Relaxed point defects in Sm2WN4 (Fddd)

Each is one defect in a periodic cell, named by the atoms that it adds and removes. Nearby atoms may have rearranged, and its site needn't be the most stable one. Unless it was free, the lattice is the bulk crystal's, which may come from another functional.

N in place of one Sm atom (N33Sm15W8, charge -3, atomic moments summing to 0.7 μB), loosely relaxed in r2SCAN:
56
Lattice="0 -10.4721 0 6.6104 -5.236 6.3706 -6.6104 -5.236 6.3706" pbc="T T T"
N -0.414 -7.979 0.692
W 0.941 -9.224 1.626
Sm 0.829 -2.034 1.619
N -0.231 -10.4 2.496
N -1.419 -2.691 2.492
N 2.006 -8.184 2.67
N -1.866 -7.721 3.805
N 1.347 -12.975 3.904
N 3.606 -10.731 3.908
N -2.926 -10.496 3.921
N 0.174 -5.207 3.87
Sm -0.746 -9.703 4.72
Sm -0.931 -13.743 4.788
W -4.092 -11.697 4.775
Sm -4.068 -8.497 4.829
W -0.816 -6.47 4.751
Sm 2.292 -4.592 4.781
W 2.451 -11.819 4.861
Sm 2.608 -8.617 4.902
Sm -4.276 -4.441 4.938
N -5.196 -10.461 5.584
N 0.319 -7.668 5.645
N -1.932 -5.33 5.743
N 3.41 -13.08 5.839
N -3.102 -12.967 5.785
N 1.424 -10.533 5.769
N 4.697 -5.393 5.786
N -6.007 -13.613 6.2
N 4.738 -10.231 6.789
N -1.436 -10.348 6.921
N -0.271 -13.102 7.038
N 1.898 -15.504 7.089
N -3.582 -8.003 7.134
N 2.943 -7.826 7.115
N -4.618 -15.799 7.17
Sm 0.826 -7.031 7.911
Sm -2.482 -16.379 7.993
Sm 4.125 -16.345 8.033
W 0.803 -14.3 7.995
Sm -2.594 -12.322 8.038
Sm 4.155 -12.261 7.988
Sm 0.799 -11.097 8.001
W -2.363 -9.131 7.983
W 3.985 -9.083 8.005
N -1.252 -7.866 8.776
N -0.282 -15.504 8.891
N 1.862 -13.101 8.97
N 3.027 -10.312 9.048
N -3.056 -10.249 9.267
N 1.6 -18.074 10.023
N -1.87 -13.041 10.222
N 0.139 -10.503 10.191
Sm -1.09 -19.05 11.03
Sm -0.716 -15.018 11.196
W -0.851 -11.773 11.15
N 0.279 -12.929 12.07

N in place of one W atom (N33Sm16W7, charge +1), loosely relaxed in r2SCAN:
56
Lattice="0 -10.4721 0 6.6104 -5.236 6.3706 -6.6104 -5.236 6.3706" pbc="T T T"
N -0.252 -8.107 1.024
N 0.194 -9.383 1.232
Sm 0.728 -5.965 1.536
Sm 0.78 -1.846 1.593
N -0.295 -10.159 2.238
N -1.38 -2.699 2.437
N 2.491 -6.55 3.064
N 3.442 -10.484 3.703
N 1.37 -12.94 3.824
N 0.012 -5.269 3.767
N -2.98 -10.657 3.86
N -1.978 -7.778 3.922
Sm -0.888 -13.764 4.72
W 2.471 -11.735 4.741
Sm -0.758 -9.745 4.698
Sm 2.56 -8.364 4.693
W -4.096 -11.838 4.778
W -0.917 -6.516 4.793
Sm -4.171 -4.6 4.802
Sm 2.408 -4.568 4.804
Sm -4.101 -8.605 4.858
N 0.283 -7.697 5.617
N 4.692 -5.39 5.638
N 3.557 -12.954 5.683
N -5.201 -10.642 5.703
N 1.417 -10.537 5.696
N -3.09 -13.068 5.767
N -1.984 -5.362 5.817
N -5.594 -15.166 6.724
N 3.091 -8.026 6.935
N 1.926 -15.673 7.021
N -0.144 -13.257 6.965
N 5.186 -10.456 6.973
N -1.402 -10.343 6.994
N -3.548 -7.992 7.156
Sm 4.095 -16.421 7.903
Sm -2.305 -12.421 7.869
Sm 0.885 -11.203 7.93
W 4.163 -9.206 7.912
Sm 0.868 -7.286 7.933
W 0.852 -14.473 7.969
Sm 4.084 -12.478 8.034
Sm -2.313 -16.525 8.086
W -2.502 -9.256 8.056
N -0.196 -15.73 8.893
N -3.548 -10.628 8.893
N 3.093 -10.375 8.895
N 1.89 -13.277 8.951
N -1.376 -8.071 8.975
N -1.699 -13.068 10.133
N 0.267 -10.609 10.144
N 1.484 -18.283 10.174
Sm -0.774 -15.039 11.13
W -0.752 -11.819 11.12
Sm -0.737 -19.09 11.278
N 0.308 -13.019 12.109

N in place of one W atom (N33Sm16W7, charge +3), loosely relaxed in r2SCAN:
56
Lattice="0 -10.4721 0 6.6104 -5.236 6.3706 -6.6104 -5.236 6.3706" pbc="T T T"
N -0.137 -8.214 0.985
N 0.309 -9.464 1.282
Sm 0.661 -6.051 1.434
Sm 0.751 -1.883 1.579
N -0.324 -10.194 2.222
N -1.398 -2.744 2.466
N 2.724 -6.414 3.226
N 1.419 -12.964 3.789
N -3.043 -10.636 3.821
N 3.463 -10.459 3.76
N 0.168 -5.422 3.755
N -1.97 -7.825 3.923
Sm -0.813 -13.851 4.669
W -4.116 -11.844 4.747
W 2.479 -11.739 4.734
Sm -0.816 -9.815 4.677
Sm -4.142 -8.609 4.8
Sm 2.437 -8.452 4.803
W -0.878 -6.59 4.788
Sm -4.153 -4.603 4.815
Sm 2.464 -4.512 4.904
N -3.054 -13.078 5.687
N 3.576 -12.929 5.693
N -5.234 -10.656 5.676
N 1.39 -10.558 5.668
N 0.247 -7.784 5.677
N 4.721 -5.307 5.693
N -1.934 -5.388 5.772
N -0.137 -13.195 6.922
N -5.33 -15.264 6.97
N 5.219 -10.504 6.986
N -1.414 -10.29 7.03
N 3.089 -8.077 6.955
N 1.911 -15.648 7.057
N -3.581 -8.016 7.144
Sm -2.227 -12.446 7.713
Sm 4.082 -16.46 7.919
Sm 0.926 -11.136 7.942
W 4.173 -9.252 7.926
W 0.827 -14.418 7.96
Sm 4.096 -12.538 8.05
Sm 0.825 -7.222 7.953
Sm -2.4 -16.426 8.06
W -2.49 -9.173 8.064
N -0.267 -15.625 8.882
N 1.858 -13.222 8.944
N -3.551 -10.629 8.921
N 3.118 -10.422 8.914
N -1.39 -7.963 8.919
N -1.933 -12.93 10.098
N 0.198 -10.54 10.148
N 1.465 -18.29 10.158
Sm -0.873 -15.008 11.114
W -0.839 -11.749 11.096
Sm -0.756 -19.012 11.241
N 0.222 -12.974 12.032

N in place of one W atom (N33Sm16W7, charge -1), loosely relaxed in r2SCAN:
56
Lattice="0 -10.4721 0 6.6104 -5.236 6.3706 -6.6104 -5.236 6.3706" pbc="T T T"
N -0.02 -8.472 0.692
N 0.407 -9.631 1.199
Sm 0.794 -1.974 1.61
Sm 0.912 -6.147 1.724
N -0.3 -10.292 2.175
N -1.42 -2.731 2.514
N 2.164 -7.719 2.575
N -3.026 -10.576 3.826
N -1.874 -7.755 3.833
N 1.401 -12.945 3.855
N 3.588 -10.576 3.891
N 0.192 -5.298 3.861
Sm -0.738 -9.741 4.629
Sm 2.544 -8.499 4.612
Sm -0.877 -13.761 4.786
W -4.101 -11.775 4.792
W 2.49 -11.773 4.812
Sm -4.097 -8.551 4.813
W -0.864 -6.514 4.806
Sm 2.441 -4.543 4.754
Sm -4.211 -4.499 4.863
N -3.052 -13.001 5.717
N 1.405 -10.561 5.711
N 0.219 -7.714 5.716
N 4.678 -5.374 5.665
N -1.968 -5.311 5.741
N 3.54 -13.019 5.753
N -5.147 -10.592 5.79
N -1.437 -10.244 6.887
N 1.89 -15.608 7.03
N -0.184 -13.184 6.993
N 5.144 -10.475 7.019
N 3.064 -8.002 7.011
N -3.537 -7.787 7.006
N -5.113 -15.512 7.103
Sm 4.086 -16.43 7.909
Sm 0.801 -11.138 7.931
W -2.467 -9.047 7.894
Sm -2.505 -16.294 8.036
W 0.835 -14.389 7.975
Sm 4.081 -12.438 8.022
Sm -2.506 -12.319 8.016
W 4.117 -9.207 7.961
Sm 0.822 -7.166 7.96
N -0.244 -15.598 8.909
N 1.891 -13.173 8.937
N 3.042 -10.381 8.947
N -3.544 -10.199 8.871
N -1.393 -7.875 8.884
N 1.41 -18.201 10.224
N -1.782 -13.025 10.174
N 0.206 -10.53 10.178
W -0.795 -11.788 11.134
Sm -0.857 -19.027 11.156
Sm -0.771 -15.028 11.204
N 0.281 -13.001 12.078

N in place of one W atom (N33Sm16W7, charge -3), loosely relaxed in r2SCAN:
56
Lattice="0 -10.4721 0 6.6104 -5.236 6.3706 -6.6104 -5.236 6.3706" pbc="T T T"
N -0.47 -8.23 0.914
Sm 0.87 -1.741 1.471
N 0.186 -9.164 1.6
Sm 0.877 -6.093 1.705
N -0.462 -10.136 2.242
N -1.492 -2.671 2.531
N 2.115 -7.651 2.646
N 1.441 -12.952 3.722
N 3.6 -10.589 3.833
N -3.095 -10.544 3.835
N -1.896 -7.696 3.838
N 0.244 -5.268 3.84
Sm 2.523 -8.53 4.614
Sm -0.807 -13.734 4.728
W 2.487 -11.779 4.727
Sm -0.796 -9.737 4.677
Sm 2.475 -4.553 4.711
W -4.124 -11.782 4.807
Sm -4.138 -8.541 4.808
W -0.806 -6.506 4.781
Sm -4.099 -4.561 4.933
N 1.372 -10.592 5.638
N -3.018 -12.974 5.706
N 3.511 -13.02 5.699
N 0.206 -7.736 5.74
N 4.702 -5.406 5.683
N -1.821 -5.264 5.717
N -5.17 -10.608 5.809
N -4.504 -15.871 6.926
N -1.346 -10.363 6.944
N 1.884 -15.619 6.985
N -0.19 -13.2 6.978
N 5.118 -10.42 7.005
N -3.448 -8.01 6.967
N 3.009 -7.979 7.003
Sm -2.534 -16.385 7.886
Sm 4.027 -16.391 7.923
W 0.847 -14.399 7.949
Sm 0.806 -11.152 7.906
W -2.378 -9.157 7.944
Sm -2.53 -12.402 8.017
Sm 4.039 -12.409 7.976
W 4.084 -9.164 7.955
Sm 0.8 -7.175 8.007
N -0.181 -15.599 8.929
N 1.896 -13.178 8.904
N -3.485 -10.289 8.895
N 3.012 -10.347 8.91
N -1.352 -7.967 8.966
N -1.803 -13.067 10.176
N 0.214 -10.589 10.173
N 1.37 -18.206 10.272
W -0.8 -11.824 11.122
Sm -0.804 -19.066 11.238
Sm -0.801 -15.066 11.179
N 0.249 -13.055 12.073

N in place of one W atom (N33Sm16W7, charge -5), loosely relaxed in r2SCAN:
56
Lattice="0 -10.4721 0 6.6104 -5.236 6.3706 -6.6104 -5.236 6.3706" pbc="T T T"
N -0.372 -7.977 0.716
Sm 0.955 -6.055 1.727
Sm 0.744 -1.604 1.665
N -0.584 -10.501 2.513
N -1.537 -2.824 2.573
N 2.126 -7.621 2.709
N 1.432 -13.011 3.775
N 0.2 -5.276 3.834
N 3.607 -10.66 3.879
N -3.168 -10.474 3.869
N -1.965 -7.694 3.876
Sm -0.881 -9.76 4.597
Sm 2.485 -8.586 4.64
Sm 2.44 -4.609 4.727
Sm -0.845 -13.734 4.765
W 2.48 -11.837 4.782
W -4.159 -11.74 4.812
Sm -4.196 -8.493 4.809
W -0.844 -6.506 4.785
Sm -4.211 -4.479 5.106
N 3.464 -13.1 5.75
N -3.003 -12.903 5.717
N 1.38 -10.643 5.687
N 0.228 -7.712 5.693
N 4.635 -5.443 5.702
N -1.835 -5.246 5.744
N -5.235 -10.558 5.786
N -5.892 -13.497 6.527
N -3.217 -8.016 6.816
N 1.847 -15.629 6.982
N -0.227 -13.216 7.03
N 5.066 -10.474 7.014
N -1.282 -10.442 7.012
N 2.965 -8.043 7.016
N -4.47 -15.844 7.1
Sm -2.49 -16.419 7.915
Sm 0.842 -11.188 7.95
W -2.311 -9.177 7.907
W 0.837 -14.414 7.967
Sm 4.146 -12.465 7.993
W 4.016 -9.247 7.984
Sm 0.826 -7.169 7.951
Sm 4.083 -16.458 8.052
Sm -2.508 -12.41 8.054
N 1.921 -13.2 8.887
N -3.487 -10.251 8.87
N -1.291 -7.98 8.919
N -0.186 -15.599 8.967
N 2.99 -10.427 8.985
N 1.437 -18.145 10.171
N -1.812 -13.12 10.224
N 0.199 -10.645 10.232
Sm -0.889 -19.139 11.161
Sm -0.816 -15.084 11.227
W -0.837 -11.862 11.189
N 0.205 -13.04 12.194

N in place of one W atom (N33Sm16W7, charge +2, atomic moments summing to 0.7 μB), loosely relaxed in r2SCAN:
56
Lattice="0 -10.4721 0 6.6104 -5.236 6.3706 -6.6104 -5.236 6.3706" pbc="T T T"
N -0.247 -8.134 1.02
N 0.198 -9.409 1.227
Sm 0.67 -6.006 1.47
Sm 0.769 -1.861 1.582
N -0.298 -10.183 2.23
N -1.381 -2.719 2.452
N 2.565 -6.441 3.155
N 3.455 -10.478 3.715
N 0.064 -5.337 3.74
N 1.377 -12.94 3.817
N -3 -10.657 3.854
N -1.977 -7.806 3.927
Sm -0.859 -13.81 4.697
W 2.475 -11.731 4.733
Sm -0.775 -9.776 4.69
W -4.098 -11.85 4.772
Sm -4.114 -8.618 4.838
Sm 2.513 -8.41 4.767
W -0.9 -6.549 4.784
Sm -4.165 -4.61 4.803
Sm 2.436 -4.53 4.863
N 0.286 -7.727 5.628
N 3.565 -12.937 5.683
N -5.214 -10.658 5.696
N 1.419 -10.528 5.684
N 4.697 -5.36 5.659
N -3.08 -13.08 5.755
N -1.96 -5.378 5.797
N -5.582 -15.188 6.727
N 1.924 -15.658 7.044
N -0.146 -13.23 6.953
N 5.208 -10.472 6.981
N -1.398 -10.324 7.002
N 3.095 -8.044 6.955
N -3.551 -8.01 7.16
Sm -2.258 -12.426 7.806
Sm 4.096 -16.435 7.913
Sm 0.905 -11.173 7.935
W 4.173 -9.225 7.923
Sm 0.856 -7.261 7.947
W 0.842 -14.449 7.972
Sm 4.076 -12.504 8.045
Sm -2.322 -16.486 8.079
W -2.474 -9.215 8.058
N -0.215 -15.691 8.897
N -3.523 -10.6 8.924
N 3.103 -10.394 8.899
N -1.35 -8.021 8.944
N 1.88 -13.258 8.954
N -1.793 -13.025 10.127
N 0.224 -10.596 10.129
N 1.49 -18.294 10.165
Sm -0.819 -15.019 11.119
W -0.791 -11.803 11.112
Sm -0.729 -19.073 11.275
N 0.279 -13.012 12.079

N in place of one W atom (N33Sm16W7, charge +4, atomic moments summing to 0.7 μB), loosely relaxed in r2SCAN:
56
Lattice="0 -10.4721 0 6.6104 -5.236 6.3706 -6.6104 -5.236 6.3706" pbc="T T T"
N -0.089 -8.235 0.98
N 0.361 -9.438 1.303
Sm 0.666 -6.02 1.444
Sm 0.767 -2.008 1.588
N -0.236 -10.181 2.221
N -1.378 -2.747 2.453
N 2.731 -6.418 3.242
N 1.406 -12.971 3.806
N -3.02 -10.653 3.821
N 3.458 -10.457 3.759
N 0.165 -5.423 3.751
N -1.947 -7.853 3.886
Sm -0.84 -13.86 4.683
W -4.115 -11.845 4.743
W 2.475 -11.735 4.734
Sm -4.166 -4.602 4.75
Sm -0.811 -9.829 4.758
Sm -4.132 -8.618 4.78
Sm 2.434 -8.448 4.801
W -0.885 -6.601 4.77
Sm 2.461 -4.507 4.91
N -3.072 -13.092 5.688
N 3.578 -12.919 5.692
N -5.233 -10.658 5.678
N 1.396 -10.553 5.681
N 0.234 -7.788 5.68
N -1.968 -5.414 5.741
N 4.739 -5.281 5.712
N -0.15 -13.202 6.919
N 5.223 -10.493 6.982
N -1.42 -10.304 7.042
N 3.093 -8.059 6.962
N 1.911 -15.643 7.061
N -5.27 -15.263 7.062
N -3.608 -8.038 7.143
Sm -2.245 -12.462 7.719
Sm 4.07 -16.466 7.901
Sm 0.897 -11.139 7.94
W 4.176 -9.244 7.919
Sm 0.819 -7.212 7.945
Sm -2.413 -16.418 8.045
W 0.821 -14.415 7.96
Sm 4.062 -12.515 8.05
W -2.505 -9.18 8.066
N -0.282 -15.619 8.876
N 1.851 -13.211 8.94
N -3.555 -10.636 8.926
N 3.114 -10.412 8.906
N -1.402 -7.961 8.901
N -1.938 -12.902 10.109
N 1.45 -18.283 10.154
N 0.204 -10.518 10.159
Sm -0.878 -14.99 11.103
W -0.835 -11.729 11.107
Sm -0.789 -18.984 11.185
N 0.233 -12.959 12.029

N in place of one W atom (N33Sm16W7, charge -2, atomic moments summing to 0.7 μB), loosely relaxed in r2SCAN:
56
Lattice="0 -10.4721 0 6.6104 -5.236 6.3706 -6.6104 -5.236 6.3706" pbc="T T T"
N -0.415 -8.185 0.912
Sm 0.919 -1.814 1.432
N 0.058 -9.158 1.586
Sm 0.917 -6.04 1.733
N -0.411 -10.137 2.254
N -1.472 -2.674 2.518
N 2.076 -7.707 2.575
N 1.452 -12.941 3.733
N -3.081 -10.566 3.824
N 3.595 -10.567 3.841
N -1.872 -7.714 3.816
N 0.267 -5.273 3.872
Sm 2.5 -8.509 4.588
Sm -0.811 -13.744 4.727
W 2.49 -11.764 4.736
W -4.12 -11.797 4.797
Sm -0.793 -9.742 4.771
Sm -4.128 -8.567 4.781
W -0.806 -6.514 4.78
Sm 2.486 -4.523 4.754
Sm -4.107 -4.581 4.943
N 1.359 -10.576 5.635
N -3.015 -12.993 5.691
N 3.53 -12.992 5.711
N 4.741 -5.373 5.719
N -1.838 -5.288 5.712
N -5.159 -10.623 5.803
N 0.191 -7.744 5.758
N -4.532 -15.859 6.954
N 1.898 -15.627 7.003
N -0.184 -13.207 6.974
N -1.369 -10.373 6.961
N 5.14 -10.413 7.018
N -3.481 -8.028 6.973
N 3.018 -7.972 6.998
Sm -2.541 -16.375 7.9
Sm 4.027 -16.425 7.91
Sm 0.806 -11.157 7.911
W 0.85 -14.398 7.953
Sm -2.54 -12.426 8.005
Sm 4.028 -12.368 7.994
W -2.405 -9.165 7.954
W 4.093 -9.161 7.953
Sm 0.809 -7.17 7.994
N -0.184 -15.591 8.932
N 1.899 -13.17 8.902
N -3.481 -10.302 8.934
N 3.016 -10.349 8.905
N -1.368 -7.955 8.945
N 0.193 -10.582 10.148
N -1.842 -13.037 10.196
N 1.36 -18.222 10.271
Sm -0.793 -19.055 11.135
W -0.806 -11.812 11.125
Sm -0.811 -15.053 11.179
N 0.265 -13.054 12.035

N in place of one W atom (N33Sm16W7, charge -4, atomic moments summing to 0.7 μB), loosely relaxed in r2SCAN:
56
Lattice="0 -10.4721 0 6.6104 -5.236 6.3706 -6.6104 -5.236 6.3706" pbc="T T T"
N -0.302 -8.079 0.796
Sm 0.791 -1.606 1.654
Sm 0.928 -5.899 1.784
N -0.567 -10.53 2.52
N -1.565 -2.851 2.603
N 2.038 -7.58 2.662
N 1.465 -13.005 3.787
N 3.596 -10.625 3.844
N -1.912 -7.664 3.837
N -3.202 -10.493 3.85
N 0.25 -5.23 3.908
Sm -0.889 -9.753 4.579
Sm 2.443 -8.565 4.599
Sm -0.813 -13.71 4.786
W -4.181 -11.762 4.804
W 2.513 -11.822 4.773
Sm -4.238 -8.524 4.82
W -0.813 -6.488 4.793
Sm 2.485 -4.588 4.771
Sm -4.154 -4.527 5.053
N 3.57 -13.067 5.714
N -3.028 -12.925 5.7
N 1.396 -10.66 5.692
N 0.232 -7.711 5.713
N 4.659 -5.409 5.71
N -1.826 -5.242 5.737
N -5.25 -10.596 5.801
N -5.907 -13.62 6.611
N -3.261 -8.021 6.811
N 1.854 -15.6 7.005
N -1.334 -10.457 6.96
N 3.01 -8.057 6.969
N -4.442 -15.845 7.075
N -0.262 -13.229 7.073
N 5.115 -10.516 7.073
Sm -2.461 -16.421 7.902
Sm 0.78 -11.178 7.942
W -2.327 -9.184 7.877
Sm 0.877 -7.161 7.941
Sm 4.11 -16.474 8.047
W 0.826 -14.408 8.004
Sm 4.052 -12.454 8.025
Sm -2.563 -12.411 8.032
W 4.022 -9.258 7.974
N 1.898 -13.166 8.906
N 2.952 -10.432 8.945
N -3.479 -10.235 8.885
N -1.263 -7.996 8.861
N -0.163 -15.604 9.015
N 1.387 -18.19 10.203
N -1.854 -13.086 10.219
N 0.194 -10.642 10.225
Sm -0.849 -19.12 11.034
Sm -0.861 -15.077 11.248
W -0.854 -11.853 11.186
N 0.182 -13.039 12.194

Sm in place of one N atom (N31Sm17W8, charge +2), loosely relaxed in r2SCAN:
56
Lattice="0 -10.4721 0 6.6104 -5.236 6.3706 -6.6104 -5.236 6.3706" pbc="T T T"
N -0.322 -7.922 0.613
W 0.751 -9.131 1.535
Sm 0.781 -1.897 1.569
Sm 0.827 -5.907 1.743
N -0.355 -10.383 2.381
N 1.897 -7.935 2.44
N -1.598 -2.611 2.599
N -3.377 -10.661 3.677
N 3.497 -10.604 3.754
N 1.162 -12.88 3.933
N 0.373 -5.501 4.063
Sm -1.053 -10.885 4.499
Sm 2.733 -8.506 4.496
W -1.059 -6.599 4.509
N -1.387 -8.453 4.565
Sm -0.873 -14.008 4.793
W 2.377 -11.713 4.764
Sm -4.272 -4.496 4.776
Sm 2.443 -4.478 4.782
Sm -3.988 -8.514 4.904
W -4.204 -11.715 4.959
N -2.179 -5.494 5.442
N -2.886 -12.868 5.632
N 4.654 -5.372 5.588
N 3.463 -12.9 5.692
N 1.301 -10.421 5.654
N -5.091 -10.395 5.94
Sm 0.05 -8.611 6.411
N -4.763 -15.56 6.993
N -0.182 -13.124 6.955
N -1.486 -10.274 6.962
N 5.116 -10.252 7.045
N 2.779 -7.937 6.978
N 1.934 -15.465 7.076
N -3.628 -7.871 7.256
Sm 4.081 -16.308 7.761
Sm -2.436 -16.341 7.878
Sm -2.421 -12.326 7.905
Sm 4.17 -12.289 7.853
W 0.877 -14.26 7.994
Sm 0.937 -11.17 8.044
W 3.987 -9.057 7.951
W -2.536 -9.119 8.064
N -1.059 -7.896 8.49
Sm 1.047 -17.291 8.551
N 2.985 -10.285 8.889
N -0.215 -15.441 8.96
N 1.971 -13.096 8.984
N -3.541 -10.42 8.963
N -1.793 -13.05 10.122
N 0.194 -10.496 10.142
N 1.182 -18.157 10.628
Sm -0.991 -19.004 11.059
W -0.808 -11.769 11.066
Sm -0.699 -14.999 11.245
N 0.278 -12.924 12.047

Sm in place of one N atom (N31Sm17W8, charge +4), loosely relaxed in r2SCAN:
56
Lattice="0 -10.4721 0 6.6104 -5.236 6.3706 -6.6104 -5.236 6.3706" pbc="T T T"
N -0.304 -7.876 0.628
W 0.763 -9.104 1.543
Sm 0.778 -1.872 1.532
Sm 0.824 -5.87 1.721
N -0.361 -10.355 2.364
N 1.92 -7.891 2.43
N -1.614 -2.645 2.617
N -3.411 -10.677 3.66
N 3.445 -10.621 3.728
N 1.174 -12.867 3.885
N 0.39 -5.54 4.073
Sm -1.05 -10.906 4.454
Sm 2.731 -8.502 4.482
N -1.329 -8.431 4.538
W -1.055 -6.576 4.534
Sm -0.856 -13.999 4.806
W 2.343 -11.713 4.757
Sm -4.262 -4.509 4.755
Sm -3.974 -8.522 4.891
Sm 2.431 -4.506 4.871
W -4.183 -11.726 4.968
N -2.186 -5.483 5.449
N -2.857 -12.858 5.633
N 4.66 -5.355 5.613
N 3.441 -12.904 5.695
N 1.281 -10.432 5.661
N -5.023 -10.406 5.991
Sm 0.051 -8.64 6.389
N -1.577 -10.235 6.839
N -4.783 -15.524 6.97
N -0.176 -13.141 6.961
N 5.125 -10.271 7.038
N 2.772 -7.972 6.987
N 1.919 -15.499 7.107
N -3.636 -7.841 7.212
Sm 4.074 -16.344 7.772
Sm 4.161 -12.33 7.845
Sm -2.458 -16.313 7.866
Sm -2.418 -12.32 7.912
W 0.862 -14.283 8.013
W -2.53 -9.098 7.993
W 3.988 -9.086 7.951
Sm 0.95 -11.188 8.089
Sm 1.034 -17.313 8.535
N -1.126 -7.94 8.567
N 2.997 -10.34 8.879
N -0.233 -15.469 8.967
N 1.963 -13.11 8.987
N -3.412 -10.314 9.07
N -1.792 -13.041 10.116
N 0.181 -10.485 10.142
N 1.198 -18.148 10.615
Sm -0.98 -18.987 11.12
W -0.816 -11.759 11.07
Sm -0.683 -14.983 11.251
N 0.277 -12.921 12.032

Sm in place of one N atom (N31Sm17W8, charge +6), loosely relaxed in r2SCAN:
56
Lattice="0 -10.4721 0 6.6104 -5.236 6.3706 -6.6104 -5.236 6.3706" pbc="T T T"
N -0.134 -7.927 0.5
Sm 0.772 -1.854 1.529
W 0.765 -9.081 1.641
Sm 0.883 -5.861 1.681
N -0.532 -10.282 2.271
N 1.804 -7.867 2.659
N -1.454 -2.644 2.653
N -3.097 -5.418 3.006
N -3.418 -10.779 3.574
N 1.18 -12.756 3.894
N 3.533 -10.591 3.915
N 0.054 -5.398 3.902
W -1.606 -6.141 4.165
Sm -1.075 -10.986 4.303
N -1.567 -7.995 4.263
Sm 2.804 -8.486 4.622
W 2.324 -11.655 4.839
Sm 2.395 -4.483 4.776
W -4.191 -11.767 4.925
Sm -4.017 -8.576 4.854
Sm -4.309 -4.497 5.012
Sm -0.775 -13.906 5.06
N 4.613 -5.396 5.531
N -2.868 -12.88 5.67
N 3.392 -12.947 5.713
N 1.199 -10.334 5.656
N -2.075 -5.363 5.739
N -5.065 -10.445 5.905
Sm -0.193 -8.473 6.03
N -1.79 -10.053 6.509
N 1.783 -15.606 6.947
N -0.129 -13.021 7.139
N 5.216 -10.362 7.134
N -4.685 -15.514 7.204
N -3.688 -7.776 7.178
N 2.859 -8.262 7.278
Sm 4.013 -16.485 7.69
Sm 4.324 -12.66 7.737
Sm -2.398 -12.273 7.933
W -2.579 -9.053 7.869
Sm -2.453 -16.289 8.049
W 0.909 -14.328 8.017
Sm 1.197 -11.175 8.115
W 4.196 -9.226 8.189
N -1.114 -7.952 8.426
Sm 1.034 -17.421 8.499
N 2.111 -13.208 8.907
N -0.147 -15.484 9.029
N -3.413 -10.289 8.985
N -1.779 -13.071 10.091
N 0.236 -10.524 10.091
N 1.216 -18.22 10.583
Sm -0.983 -19.033 10.972
W -0.806 -11.786 11.024
Sm -0.692 -15.023 11.28
N 0.255 -12.919 12.041

Sm in place of one N atom (N31Sm17W8, charge +3, atomic moments summing to 0.7 μB), loosely relaxed in r2SCAN:
56
Lattice="0 -10.4721 0 6.6104 -5.236 6.3706 -6.6104 -5.236 6.3706" pbc="T T T"
N -0.306 -7.896 0.623
W 0.764 -9.114 1.538
Sm 0.785 -1.881 1.55
Sm 0.815 -5.889 1.744
N -0.355 -10.366 2.365
N 1.917 -7.906 2.432
N -1.608 -2.625 2.601
N -3.403 -10.677 3.667
N 3.46 -10.62 3.729
N 1.17 -12.868 3.91
N 0.387 -5.496 4.064
Sm -1.045 -10.89 4.469
Sm 2.729 -8.508 4.487
N -1.367 -8.445 4.533
W -1.037 -6.593 4.519
Sm -0.873 -14.004 4.794
W 2.361 -11.712 4.764
Sm -4.267 -4.507 4.769
Sm 2.428 -4.492 4.845
Sm -3.972 -8.522 4.89
W -4.195 -11.723 4.971
N -2.178 -5.491 5.433
N -2.876 -12.871 5.636
N 4.654 -5.367 5.602
N 3.461 -12.907 5.69
N 1.287 -10.427 5.658
N -5.049 -10.4 5.979
Sm 0.052 -8.617 6.392
N -1.56 -10.247 6.865
N -4.765 -15.544 6.985
N -0.183 -13.133 6.96
N 5.118 -10.263 7.037
N 2.77 -7.958 6.979
N 1.925 -15.483 7.102
N -3.629 -7.855 7.219
Sm 4.079 -16.324 7.771
Sm -2.445 -16.325 7.859
Sm -2.422 -12.323 7.909
Sm 4.167 -12.307 7.864
W 3.986 -9.073 7.947
W 0.864 -14.272 8.008
W -2.527 -9.107 8.01
Sm 0.944 -11.181 8.068
N -1.102 -7.934 8.546
Sm 1.042 -17.304 8.552
N 2.991 -10.313 8.882
N -0.232 -15.459 8.962
N 1.963 -13.103 8.988
N -3.446 -10.346 9.042
N -1.794 -13.049 10.118
N 0.183 -10.494 10.14
N 1.186 -18.153 10.63
Sm -0.986 -18.999 11.113
W -0.815 -11.767 11.067
Sm -0.683 -14.989 11.251
N 0.275 -12.921 12.042

Sm in place of one W atom (N32Sm17W7, charge -3), loosely relaxed in r2SCAN:
56
Lattice="0 -10.4721 0 6.6104 -5.236 6.3706 -6.6104 -5.236 6.3706" pbc="T T T"
N -0.363 -7.615 0.509
Sm 0.824 -9.163 1.595
Sm 0.822 -5.844 1.594
Sm 0.824 -2.015 1.599
N -1.51 -2.815 2.587
N -0.362 -10.715 2.678
N 2.013 -7.617 2.682
N 3.487 -10.571 3.747
N -1.837 -7.749 3.741
N 1.406 -13.06 3.839
N 0.244 -5.263 3.841
N -3.092 -10.56 3.904
W 2.449 -11.786 4.722
Sm -0.845 -9.817 4.731
Sm 2.498 -8.508 4.732
W -0.796 -6.541 4.721
Sm -0.835 -13.758 4.783
W -4.164 -11.776 4.832
Sm -4.133 -8.523 4.775
Sm -4.109 -4.582 4.823
Sm 2.483 -4.569 4.778
N 3.519 -13.004 5.652
N 1.419 -10.604 5.72
N -5.206 -10.505 5.72
N 0.234 -7.73 5.712
N -1.866 -5.328 5.659
N -3.124 -12.991 5.807
N 4.776 -5.342 5.815
N -4.599 -15.946 6.874
N 1.885 -15.597 7.01
N -0.238 -13.197 7.016
N -1.337 -10.415 7.026
N 5.092 -10.275 6.958
N -3.44 -8.048 6.961
N 2.986 -7.908 7.033
Sm -2.523 -16.438 7.843
Sm 4.172 -12.363 7.841
W 0.822 -14.399 7.962
Sm 0.825 -11.19 7.966
W -2.36 -9.166 7.963
W 4.008 -9.162 7.961
Sm 0.825 -7.138 7.961
Sm 4.167 -16.433 8.086
Sm -2.519 -12.365 8.083
N -0.24 -15.604 8.906
N 1.885 -13.202 8.913
N 2.988 -10.415 8.894
N -1.339 -7.917 8.899
N -3.448 -10.282 8.958
N 1.415 -18.194 10.207
N 0.236 -10.597 10.215
N -1.866 -12.998 10.267
Sm -0.832 -15.038 11.138
Sm -0.848 -18.98 11.194
W -0.794 -11.787 11.204
N 0.244 -13.063 12.088
